Relaxed structures from a DFT study of Al on Hf's site next to F on O's site in HfZrO4 (Pc)

They can include metastable forms and reference structures, such as a clean host or a free molecule. Learned potentials proposed many of the starting structures, and made any amorphous part.

A periodic cell (AlFHf23O95Zr24), relaxed in HSE06:
144
Lattice="-5.2703 -10.0914 5.0721 -5.2277 5.0457 -10.1443 5.2845 -5.0457 -10.1443" pbc="T T T"
Zr -0.071 -1.148 -17.817
O -1.538 -5.021 -16.631
O -1.367 0.004 -16.458
F -0.596 -2.474 -15.835
Hf -2.398 -6.194 -15.231
Hf -2.492 -1.179 -15.148
Al 0.489 -3.898 -14.967
O -1.017 -4.823 -14.107
O -3.753 -5.198 -13.95
O -3.797 -0.172 -13.938
O -1.163 0.163 -13.946
O -4.5 -7.9 -13.424
O -1.876 -7.184 -13.398
O 0.744 -2.869 -13.405
O -4.498 -2.839 -13.435
O -1.89 -2.161 -13.399
Zr -2.732 -8.876 -12.669
Zr -5.372 -6.232 -12.669
Zr -0.104 -6.178 -12.729
Zr -2.728 -3.851 -12.693
Zr -0.109 -1.203 -12.66
Zr -2.743 1.191 -12.657
Zr 2.54 -3.841 -12.638
O -1.368 -4.856 -11.458
O -4.032 -10.301 -11.399
O -1.398 -9.914 -11.401
O -4.006 -5.231 -11.405
O 1.255 -5.232 -11.389
O 3.882 -4.87 -11.382
O -4.013 -0.19 -11.386
O -1.387 0.183 -11.391
O -3.326 -7.91 -10.868
O -5.97 -7.296 -10.902
O -0.697 -7.232 -10.893
O -3.313 -2.855 -10.879
O 1.933 -2.845 -10.856
O -5.96 -2.209 -10.907
O -0.692 -2.19 -10.852
O -3.319 2.196 -10.874
Hf -2.416 -6.218 -10.165
Hf -2.438 -11.282 -10.129
Hf -5.054 -8.935 -10.124
Hf 0.184 -8.904 -10.15
Hf 2.827 -6.232 -10.126
Hf -5.047 -3.86 -10.131
Hf 0.213 -3.866 -10.136
Hf -2.431 -1.168 -10.12
Hf -5.054 1.17 -10.139
O -3.804 -10.272 -8.869
O -1.18 -9.904 -8.875
O -3.799 -5.231 -8.882
O 1.469 -5.217 -8.858
O -6.416 -4.892 -8.881
O -1.174 -4.869 -8.906
O 4.097 -4.847 -8.868
O -6.428 0.182 -8.921
O -1.173 0.177 -8.862
O -3.8 -0.169 -8.825
O 0.71 -7.897 -8.359
O -1.914 -7.219 -8.352
O -7.147 -2.209 -8.395
O -1.902 -12.256 -8.327
O -4.542 -7.919 -8.346
O -7.155 -7.236 -8.339
O 3.379 -7.215 -8.303
O -4.532 -2.856 -8.35
O 0.736 -2.874 -8.319
O -1.895 -2.185 -8.339
O -4.537 2.2 -8.348
Zr -0.137 -11.262 -7.606
Zr -2.766 -8.902 -7.599
Zr 2.481 -8.924 -7.623
Zr -5.387 -6.231 -7.597
Zr -0.144 -6.224 -7.613
Zr -2.782 -3.855 -7.615
Zr 2.499 -3.869 -7.574
Zr -8.005 -3.848 -7.603
Zr -0.145 -1.181 -7.598
Zr -5.406 -1.139 -7.553
Zr -2.825 1.2 -7.518
O -4.031 -10.274 -6.32
O 1.158 -10.244 -6.327
O -1.423 -9.902 -6.323
O -9.276 -5.227 -6.321
O -4.026 -5.222 -6.334
O 1.209 -5.228 -6.313
O -6.655 -4.878 -6.332
O -1.408 -4.854 -6.345
O -1.427 0.168 -6.317
O -4.141 -0.097 -6.231
O -0.724 -12.287 -5.806
O -3.347 -7.89 -5.805
O 1.955 -7.895 -5.801
O -5.969 -7.24 -5.782
O -0.708 -7.233 -5.814
O 1.934 -2.88 -5.778
O -8.599 -2.836 -5.816
O -3.343 -2.83 -5.818
O -5.98 -2.234 -5.809
O -0.707 -2.183 -5.787
O -3.382 2.167 -5.694
Hf 0.199 -13.94 -5.084
Hf -2.441 -11.258 -5.058
Hf -5.077 -8.923 -5.056
Hf 0.177 -8.905 -5.067
Hf -7.695 -6.226 -5.061
Hf -2.447 -6.216 -5.078
Hf -5.07 -3.87 -5.071
Hf 0.165 -3.857 -5.069
Hf -2.458 -1.17 -5.051
O -3.81 -10.265 -3.792
O -1.17 -9.921 -3.799
O -9.079 -5.216 -3.797
O -3.819 -5.224 -3.806
O -6.451 -4.857 -3.8
O -1.195 -4.87 -3.814
O -3.765 -0.123 -3.779
O -1.165 0.177 -3.785
O -1.917 -12.281 -3.262
O -4.552 -7.911 -3.261
O -1.916 -7.237 -3.288
O 0.707 -2.871 -3.26
O -4.531 -2.839 -3.291
O -1.916 -2.178 -3.262
O -7.204 -7.22 -3.232
Zr -2.781 -8.903 -2.517
Zr -5.421 -6.235 -2.523
Zr -0.165 -6.231 -2.526
Zr -2.787 -3.862 -2.532
Zr -0.14 -1.185 -2.519
O -1.412 -9.929 -1.255
O -4.055 -5.22 -1.266
O -1.414 -4.866 -1.279
O -4.046 -10.283 -1.248
O -3.361 -7.898 -0.736
O -5.997 -7.252 -0.722
O -3.341 -2.861 -0.714
O -0.718 -2.191 -0.708
Hf -2.454 -11.271 0.01
Hf -5.083 -8.919 0.017
Hf -2.452 -6.222 0.001
O -3.815 -10.27 1.275
O -3.842 -5.236 1.258
O -4.562 -7.912 1.805

A periodic cell (AlFHf23O95Zr24, charge -1, net moment 1 μB), relaxed in HSE06:
144
Lattice="-5.2703 -10.0914 5.0721 -5.2277 5.0457 -10.1443 5.2845 -5.0457 -10.1443" pbc="T T T"
Zr -0.095 -1.143 -17.87
O -1.548 -5.04 -16.632
O -1.368 0.018 -16.436
F -0.613 -2.532 -15.792
Hf -2.405 -6.209 -15.226
Hf -2.479 -1.18 -15.149
Al 0.48 -3.888 -14.963
O -1.019 -4.825 -14.1
O -3.752 -5.194 -13.954
O -3.79 -0.18 -13.941
O -1.158 0.162 -13.937
O -4.498 -7.878 -13.42
O -1.87 -7.177 -13.396
O 0.747 -2.875 -13.388
O -4.497 -2.842 -13.43
O -1.891 -2.159 -13.387
Zr -2.727 -8.873 -12.656
Zr -5.38 -6.234 -12.668
Zr -0.095 -6.174 -12.727
Zr -2.727 -3.855 -12.696
Zr -0.106 -1.205 -12.654
Zr -2.74 1.188 -12.662
Zr 2.544 -3.849 -12.631
O -1.364 -4.853 -11.456
O -3.985 -10.274 -11.41
O -1.375 -9.901 -11.398
O -4.004 -5.227 -11.405
O 1.265 -5.221 -11.399
O 3.908 -4.891 -11.377
O -4.013 -0.191 -11.388
O -1.386 0.182 -11.39
O -3.327 -7.896 -10.858
O -5.961 -7.289 -10.887
O -0.697 -7.225 -10.885
O -3.311 -2.859 -10.874
O -5.958 -2.219 -10.902
O -3.316 2.193 -10.877
O 1.939 -2.847 -10.847
O -0.687 -2.19 -10.846
Hf -2.418 -6.213 -10.164
Hf -2.443 -11.273 -10.144
Hf -5.051 -8.954 -10.143
Hf 0.187 -8.901 -10.146
Hf 2.885 -6.238 -10.091
Hf -5.05 -3.866 -10.129
Hf 0.218 -3.88 -10.14
Hf -2.429 -1.172 -10.121
Hf -5.049 1.169 -10.139
O -3.81 -10.28 -8.871
O -1.188 -9.905 -8.873
O -3.803 -5.238 -8.877
O 1.433 -5.241 -8.864
O -6.416 -4.896 -8.876
O -1.186 -4.861 -8.905
O -6.431 0.175 -8.922
O -1.178 0.181 -8.867
O 3.999 -4.687 -8.823
O -3.802 -0.204 -8.826
O -7.148 -2.22 -8.393
O -4.518 2.159 -8.369
O -1.91 -12.257 -8.324
O -4.545 -7.928 -8.34
O 0.694 -7.916 -8.338
O -7.157 -7.233 -8.333
O -1.918 -7.217 -8.348
O 3.355 -7.228 -8.317
O -4.538 -2.868 -8.344
O 0.73 -2.872 -8.328
O -1.898 -2.184 -8.337
Zr -0.149 -11.273 -7.6
Zr -2.769 -8.905 -7.602
Zr 2.472 -8.936 -7.619
Zr -5.387 -6.239 -7.595
Zr -0.146 -6.223 -7.618
Zr -8.012 -3.857 -7.6
Zr -2.785 -3.856 -7.616
Zr 2.486 -3.871 -7.577
Zr -0.147 -1.179 -7.605
Zr -5.408 -1.145 -7.554
Zr -2.841 1.205 -7.53
O -4.03 -10.273 -6.321
O 1.151 -10.246 -6.326
O -1.426 -9.905 -6.32
O -9.276 -5.254 -6.328
O -4.026 -5.225 -6.328
O 1.209 -5.228 -6.316
O -6.657 -4.879 -6.328
O -1.409 -4.855 -6.344
O -1.423 0.173 -6.323
O -4.145 -0.098 -6.234
O -0.726 -12.296 -5.795
O -3.344 -7.887 -5.804
O 1.954 -7.895 -5.798
O -5.968 -7.238 -5.779
O -0.706 -7.229 -5.807
O 1.931 -2.874 -5.764
O -8.609 -2.842 -5.825
O -3.347 -2.826 -5.83
O -5.98 -2.24 -5.803
O -0.707 -2.183 -5.802
O -3.383 2.169 -5.693
Hf 0.194 -13.977 -5.068
Hf -5.077 -8.921 -5.058
Hf 0.178 -8.903 -5.069
Hf -7.7 -6.223 -5.056
Hf -2.444 -6.213 -5.072
Hf -5.063 -3.871 -5.064
Hf 0.169 -3.856 -5.073
Hf -2.464 -1.162 -5.07
Hf -2.435 -11.265 -5.046
O -3.818 -10.255 -3.799
O -1.17 -9.903 -3.799
O -9.039 -5.157 -3.808
O -3.799 -5.21 -3.795
O -6.43 -4.86 -3.797
O -1.181 -4.871 -3.811
O -3.764 -0.12 -3.785
O -1.171 0.182 -3.789
O -4.549 -7.905 -3.266
O -1.915 -7.238 -3.285
O 0.72 -2.876 -3.277
O -4.527 -2.835 -3.286
O -1.92 -2.181 -3.313
O -1.947 -12.216 -3.217
O -7.203 -7.209 -3.224
Zr -2.78 -8.908 -2.521
Zr -5.41 -6.228 -2.52
Zr -0.165 -6.234 -2.525
Zr -2.768 -3.838 -2.508
Zr -0.146 -1.199 -2.539
O -4.046 -10.282 -1.256
O -4.051 -5.217 -1.259
O -1.424 -4.904 -1.281
O -1.413 -9.92 -1.248
O -0.765 -2.289 -0.84
O -3.365 -7.899 -0.742
O -5.995 -7.246 -0.721
O -3.352 -2.848 -0.708
Hf -2.45 -11.274 0.007
Hf -5.087 -8.92 0.01
Hf -2.456 -6.23 0.002
O -3.815 -10.268 1.264
O -3.848 -5.245 1.261
O -4.567 -7.915 1.8

A periodic cell (AlFHf23O95Zr24, charge -2), relaxed in HSE06:
144
Lattice="-5.2703 -10.0914 5.0721 -5.2277 5.0457 -10.1443 5.2845 -5.0457 -10.1443" pbc="T T T"
Zr -0.108 -1.143 -17.945
O -1.553 -5.058 -16.622
O -1.353 0.005 -16.437
O -3.271 -2.869 -15.904
F -0.604 -2.541 -15.758
Hf -2.411 -6.233 -15.221
Hf -2.466 -1.185 -15.152
Al 0.484 -3.88 -14.961
O -1.023 -4.821 -14.095
O -3.751 -5.205 -13.946
O -3.774 -0.182 -13.939
O -1.157 0.164 -13.934
O -4.497 -7.885 -13.414
O -1.869 -7.181 -13.394
O -4.502 -2.852 -13.415
O 0.749 -2.87 -13.385
O -1.892 -2.157 -13.379
Zr -5.378 -6.25 -12.667
Zr -0.09 -6.161 -12.728
Zr -2.731 -3.858 -12.702
Zr -2.751 1.187 -12.663
Zr -2.72 -8.868 -12.646
Zr 2.537 -3.858 -12.629
Zr -0.11 -1.208 -12.648
O -1.38 -4.852 -11.451
O -3.985 -10.287 -11.423
O -1.375 -9.898 -11.392
O -4.005 -5.232 -11.398
O 1.238 -5.183 -11.443
O 3.93 -4.917 -11.394
O -4.034 -0.149 -11.378
O -1.399 0.189 -11.391
O -3.329 -7.901 -10.853
O -5.955 -7.294 -10.876
O -0.703 -7.221 -10.878
O -3.318 -2.847 -10.881
O -5.963 -2.243 -10.887
O -3.348 2.222 -10.868
O 1.938 -2.846 -10.848
O -0.69 -2.187 -10.845
Hf -5.053 -8.975 -10.154
Hf -2.421 -6.215 -10.162
Hf 0.219 -3.896 -10.153
Hf -2.445 -11.275 -10.145
Hf 0.178 -8.895 -10.125
Hf -5.05 -3.873 -10.129
Hf -2.444 -1.162 -10.125
Hf -5.064 1.266 -10.102
Hf 3.029 -6.261 -10.028
O -3.813 -10.281 -8.875
O -1.199 -9.911 -8.861
O 1.426 -5.258 -8.882
O -3.803 -5.241 -8.867
O -6.414 -4.9 -8.873
O -1.193 -4.857 -8.902
O -6.444 0.199 -8.917
O -1.176 0.186 -8.877
O 3.965 -4.612 -8.786
O -3.804 -0.199 -8.825
O -7.144 -2.22 -8.376
O -1.914 -12.259 -8.319
O -4.546 -7.931 -8.337
O 0.672 -7.94 -8.29
O -7.155 -7.23 -8.324
O -1.919 -7.219 -8.35
O -4.538 -2.867 -8.348
O 0.728 -2.872 -8.345
O -1.905 -2.177 -8.344
O -4.519 2.135 -8.301
O 3.336 -7.228 -8.214
Zr -0.158 -11.29 -7.586
Zr 2.454 -8.957 -7.592
Zr -2.772 -8.906 -7.598
Zr -5.381 -6.239 -7.591
Zr -0.145 -6.225 -7.623
Zr -8.012 -3.867 -7.599
Zr -2.784 -3.853 -7.617
Zr 2.459 -3.876 -7.583
Zr -0.141 -1.18 -7.624
Zr -5.407 -1.14 -7.559
Zr -2.822 1.211 -7.534
O -9.263 -5.283 -6.367
O -4.035 -10.265 -6.325
O 1.143 -10.258 -6.31
O -1.431 -9.912 -6.311
O -4.023 -5.221 -6.312
O 1.213 -5.236 -6.316
O -6.646 -4.871 -6.324
O -1.41 -4.852 -6.337
O -1.405 0.183 -6.341
O -4.143 -0.095 -6.245
O -3.351 -2.813 -5.856
O -0.73 -12.325 -5.791
O -3.343 -7.874 -5.802
O -5.976 -7.241 -5.783
O -0.704 -7.226 -5.802
O -8.61 -2.866 -5.826
O 1.935 -2.879 -5.771
O -5.966 -2.238 -5.783
O -0.7 -2.185 -5.841
O -3.361 2.156 -5.677
Hf 0.189 -14.051 -5.066
Hf -5.07 -8.914 -5.059
Hf 0.172 -8.897 -5.059
Hf -7.689 -6.209 -5.06
Hf 0.166 -3.857 -5.078
Hf -2.472 -1.145 -5.115
Hf -2.424 -11.281 -5.04
Hf -2.44 -6.196 -5.042
Hf -5.03 -3.859 -5.032
O -3.817 -10.247 -3.811
O -1.164 -9.907 -3.794
O -3.76 -5.179 -3.763
O -9.01 -5.14 -3.806
O -6.409 -4.857 -3.791
O -1.141 -4.873 -3.795
O -3.761 -0.114 -3.807
O -1.174 0.196 -3.81
O -1.916 -2.173 -3.429
O -4.543 -7.893 -3.272
O -1.905 -7.252 -3.289
O 0.747 -2.853 -3.324
O -4.503 -2.818 -3.251
O -1.963 -12.193 -3.195
O -7.199 -7.202 -3.23
Zr -0.158 -1.197 -2.597
Zr -2.77 -8.915 -2.528
Zr -5.38 -6.203 -2.513
Zr -0.162 -6.232 -2.499
Zr -2.692 -3.74 -2.401
O -4.042 -10.284 -1.271
O -1.46 -4.991 -1.276
O -1.415 -9.926 -1.244
O -4.062 -5.198 -1.232
O -0.945 -2.498 -1.133
O -3.368 -7.898 -0.756
O -5.989 -7.239 -0.724
O -3.366 -2.843 -0.622
Hf -2.446 -11.285 0.004
Hf -5.081 -8.915 -0.007
Hf -2.471 -6.24 0.017
O -3.814 -10.261 1.239
O -3.861 -5.26 1.282
O -4.563 -7.917 1.79

A periodic cell (AlFHf23O95Zr24), relaxed in DD-r2SCAN (20.5% exact exchange):
144
Lattice="-5.2573 -10.0683 5.0593 -5.2122 5.0342 -10.1186 5.2723 -5.0342 -10.1186" pbc="T T T"
Zr -0.067 -1.148 -17.765
O -1.52 -5 -16.578
O -1.351 0.011 -16.409
F -0.595 -2.456 -15.782
Hf -2.39 -6.177 -15.19
Hf -2.48 -1.175 -15.109
Al 0.485 -3.887 -14.923
O -1.022 -4.801 -14.065
O -3.75 -5.195 -13.914
O -3.791 -0.181 -13.902
O -1.164 0.171 -13.908
O -4.493 -7.893 -13.375
O -1.877 -7.155 -13.35
O 0.737 -2.871 -13.359
O -4.49 -2.845 -13.386
O -1.888 -2.146 -13.353
Zr -0.1 -6.163 -12.692
Zr -2.714 -3.846 -12.661
Zr -2.721 -8.857 -12.633
Zr -5.354 -6.215 -12.635
Zr 2.536 -3.834 -12.603
Zr -0.105 -1.198 -12.622
Zr -2.732 1.186 -12.622
O -4.01 -10.28 -11.366
O -1.384 -9.888 -11.367
O -3.984 -5.223 -11.373
O 1.262 -5.224 -11.355
O -1.353 -4.84 -11.422
O -3.991 -0.193 -11.353
O -1.373 0.186 -11.357
O 3.882 -4.855 -11.348
O -5.949 -7.275 -10.859
O -5.939 -2.2 -10.863
O -3.312 -7.895 -10.823
O -0.689 -7.212 -10.849
O -3.297 -2.853 -10.836
O 1.932 -2.842 -10.813
O -0.684 -2.18 -10.807
O -3.305 2.187 -10.83
Hf -2.431 -11.255 -10.1
Hf -5.04 -8.917 -10.096
Hf 0.186 -8.887 -10.119
Hf -2.408 -6.201 -10.134
Hf 2.821 -6.215 -10.097
Hf -5.031 -3.853 -10.103
Hf 0.214 -3.86 -10.106
Hf -2.423 -1.163 -10.091
Hf -5.039 1.165 -10.111
O -1.183 -9.874 -8.851
O -3.795 -5.226 -8.858
O -6.405 -4.872 -8.857
O -1.178 -4.85 -8.881
O -6.417 0.189 -8.895
O -3.8 -10.256 -8.845
O 1.459 -5.212 -8.835
O 4.08 -4.83 -8.842
O -3.796 -0.176 -8.803
O -1.179 0.186 -8.836
O -7.133 -2.193 -8.359
O -1.904 -12.218 -8.292
O -4.536 -7.912 -8.311
O 0.702 -7.89 -8.322
O -7.142 -7.208 -8.304
O -1.915 -7.191 -8.316
O 3.363 -7.188 -8.267
O -4.526 -2.859 -8.316
O 0.728 -2.878 -8.283
O -1.897 -2.168 -8.302
O -4.531 2.184 -8.313
Zr -0.135 -11.236 -7.583
Zr -2.756 -8.883 -7.576
Zr 2.478 -8.905 -7.6
Zr -5.37 -6.215 -7.575
Zr -0.141 -6.208 -7.589
Zr 2.496 -3.861 -7.551
Zr -7.982 -3.841 -7.58
Zr -2.772 -3.848 -7.592
Zr -0.143 -1.177 -7.575
Zr -5.389 -1.136 -7.53
Zr -2.815 1.194 -7.497
O -4.01 -10.253 -6.299
O 1.166 -10.225 -6.306
O -1.409 -9.876 -6.303
O -9.242 -5.219 -6.301
O -4.006 -5.213 -6.313
O 1.217 -5.22 -6.293
O -6.628 -4.863 -6.311
O -1.394 -4.839 -6.323
O -1.414 0.172 -6.294
O -4.119 -0.102 -6.21
O -0.718 -12.255 -5.774
O -3.334 -7.875 -5.773
O 1.954 -7.882 -5.769
O -0.702 -7.212 -5.782
O -8.573 -2.833 -5.786
O -3.33 -2.828 -5.787
O -5.961 -2.224 -5.777
O -0.701 -2.174 -5.755
O -5.948 -7.218 -5.75
O 1.933 -2.877 -5.746
O -3.377 2.16 -5.663
Hf 0.199 -13.911 -5.067
Hf 0.178 -8.888 -5.051
Hf -2.44 -6.2 -5.061
Hf -5.056 -3.863 -5.055
Hf 0.166 -3.851 -5.052
Hf -2.434 -11.23 -5.042
Hf -5.064 -8.904 -5.038
Hf -7.674 -6.21 -5.044
Hf -2.453 -1.164 -5.034
O -3.808 -10.249 -3.781
O -1.175 -9.89 -3.788
O -9.06 -5.21 -3.787
O -3.816 -5.219 -3.794
O -1.198 -4.851 -3.802
O -6.44 -4.838 -3.788
O -3.764 -0.127 -3.769
O -1.17 0.185 -3.774
O -1.918 -7.209 -3.265
O -4.526 -2.843 -3.268
O -1.919 -12.241 -3.24
O -4.546 -7.904 -3.238
O -7.193 -7.192 -3.21
O 0.698 -2.876 -3.236
O -1.919 -2.16 -3.238
Zr -2.771 -8.885 -2.507
Zr -5.405 -6.219 -2.513
Zr -0.162 -6.216 -2.517
Zr -2.778 -3.854 -2.521
Zr -0.139 -1.181 -2.509
O -4.035 -5.213 -1.258
O -1.401 -4.851 -1.27
O -4.026 -10.263 -1.241
O -1.399 -9.902 -1.248
O -3.349 -7.884 -0.717
O -5.98 -7.233 -0.705
O -3.328 -2.859 -0.694
O -0.713 -2.182 -0.689
Hf -2.447 -11.243 0.013
Hf -5.07 -8.902 0.02
Hf -2.446 -6.205 0.004
O -3.813 -10.254 1.273
O -3.839 -5.231 1.257
O -4.558 -7.904 1.814

A periodic cell (AlFHf23O95Zr24, charge -1, net moment 1 μB), relaxed in DD-r2SCAN (20.5% exact exchange):
144
Lattice="-5.2573 -10.0683 5.0593 -5.2122 5.0342 -10.1186 5.2723 -5.0342 -10.1186" pbc="T T T"
Zr -0.087 -1.149 -17.814
O -1.529 -5.017 -16.581
O -1.355 0.029 -16.391
F -0.615 -2.516 -15.739
Hf -2.395 -6.189 -15.187
Hf -2.466 -1.175 -15.113
Al 0.477 -3.877 -14.92
O -1.022 -4.802 -14.062
O -3.748 -5.19 -13.919
O -3.783 -0.187 -13.907
O -1.157 0.17 -13.902
O -4.49 -7.869 -13.374
O -1.87 -7.147 -13.351
O -4.488 -2.848 -13.384
O 0.741 -2.877 -13.344
O -1.889 -2.144 -13.343
Zr -0.091 -6.159 -12.691
Zr -2.712 -3.849 -12.665
Zr -2.714 -8.854 -12.622
Zr -5.36 -6.215 -12.635
Zr 2.542 -3.841 -12.597
Zr -0.101 -1.199 -12.62
Zr -2.729 1.184 -12.629
O -3.958 -10.248 -11.377
O -1.358 -9.875 -11.367
O -3.981 -5.217 -11.374
O 1.274 -5.215 -11.365
O -1.348 -4.836 -11.422
O -3.99 -0.193 -11.358
O -1.371 0.186 -11.358
O 3.908 -4.876 -11.347
O -5.935 -2.209 -10.861
O -3.312 -7.879 -10.815
O -5.94 -7.267 -10.846
O -0.689 -7.204 -10.843
O -3.295 -2.856 -10.832
O 1.94 -2.844 -10.805
O -0.678 -2.18 -10.803
O -3.303 2.186 -10.836
Hf -2.436 -11.245 -10.117
Hf -5.035 -8.934 -10.116
Hf 0.189 -8.883 -10.117
Hf -2.409 -6.196 -10.135
Hf 2.877 -6.22 -10.065
Hf -5.033 -3.858 -10.103
Hf 0.221 -3.872 -10.111
Hf -2.42 -1.168 -10.095
Hf -5.033 1.164 -10.112
O -1.191 -9.875 -8.851
O -3.798 -5.232 -8.856
O -6.404 -4.876 -8.854
O -1.187 -4.842 -8.881
O -6.42 0.181 -8.899
O -3.805 -10.263 -8.848
O 1.427 -5.235 -8.841
O 3.986 -4.678 -8.81
O -3.796 -0.214 -8.806
O -1.182 0.19 -8.842
O -7.134 -2.204 -8.36
O -1.91 -12.218 -8.291
O -4.539 -7.92 -8.307
O 0.684 -7.909 -8.303
O -7.143 -7.206 -8.301
O -1.919 -7.188 -8.313
O 3.335 -7.204 -8.288
O -4.531 -2.872 -8.311
O 0.723 -2.876 -8.294
O -1.898 -2.169 -8.304
O -4.51 2.136 -8.338
Zr -0.145 -11.245 -7.579
Zr -2.759 -8.886 -7.581
Zr 2.469 -8.916 -7.598
Zr -5.37 -6.223 -7.574
Zr -0.142 -6.207 -7.596
Zr 2.485 -3.861 -7.556
Zr -7.988 -3.849 -7.578
Zr -2.773 -3.849 -7.595
Zr -0.144 -1.175 -7.583
Zr -5.39 -1.142 -7.534
Zr -2.83 1.198 -7.511
O -4.008 -10.252 -6.301
O 1.159 -10.227 -6.307
O -1.411 -9.878 -6.302
O -9.243 -5.243 -6.309
O -4.005 -5.216 -6.309
O 1.217 -5.219 -6.297
O -6.63 -4.863 -6.308
O -1.395 -4.84 -6.324
O -1.41 0.177 -6.302
O -4.122 -0.102 -6.215
O -0.719 -12.264 -5.765
O -3.331 -7.873 -5.774
O 1.953 -7.881 -5.769
O -0.7 -7.208 -5.776
O -8.581 -2.835 -5.797
O -3.333 -2.823 -5.801
O -5.96 -2.229 -5.774
O -0.701 -2.174 -5.771
O -5.947 -7.217 -5.749
O 1.931 -2.87 -5.735
O -3.379 2.165 -5.665
Hf 0.196 -13.943 -5.051
Hf 0.179 -8.885 -5.055
Hf -2.436 -6.196 -5.056
Hf 0.171 -3.849 -5.058
Hf -2.457 -1.156 -5.054
Hf -2.428 -11.235 -5.032
Hf -5.063 -8.902 -5.042
Hf -7.679 -6.205 -5.04
Hf -5.048 -3.863 -5.05
O -3.815 -10.24 -3.789
O -1.174 -9.873 -3.79
O -3.794 -5.205 -3.785
O -9.014 -5.147 -3.8
O -1.184 -4.852 -3.801
O -6.416 -4.841 -3.787
O -3.762 -0.123 -3.776
O -1.174 0.189 -3.78
O -1.916 -7.21 -3.265
O 0.711 -2.881 -3.256
O -4.521 -2.838 -3.266
O -1.921 -2.164 -3.291
O -1.947 -12.18 -3.198
O -4.542 -7.897 -3.246
O -7.191 -7.182 -3.203
Zr -2.77 -8.889 -2.513
Zr -5.393 -6.212 -2.512
Zr -0.161 -6.219 -2.518
Zr -2.758 -3.831 -2.5
Zr -0.143 -1.193 -2.531
O -4.029 -5.209 -1.253
O -1.411 -4.888 -1.274
O -4.026 -10.262 -1.25
O -1.399 -9.892 -1.243
O -0.761 -2.278 -0.822
O -3.353 -7.885 -0.726
O -5.978 -7.227 -0.705
O -3.341 -2.845 -0.692
Hf -2.442 -11.245 0.009
Hf -5.074 -8.902 0.012
Hf -2.449 -6.213 0.004
O -3.813 -10.252 1.261
O -3.844 -5.24 1.257
O -4.562 -7.907 1.807
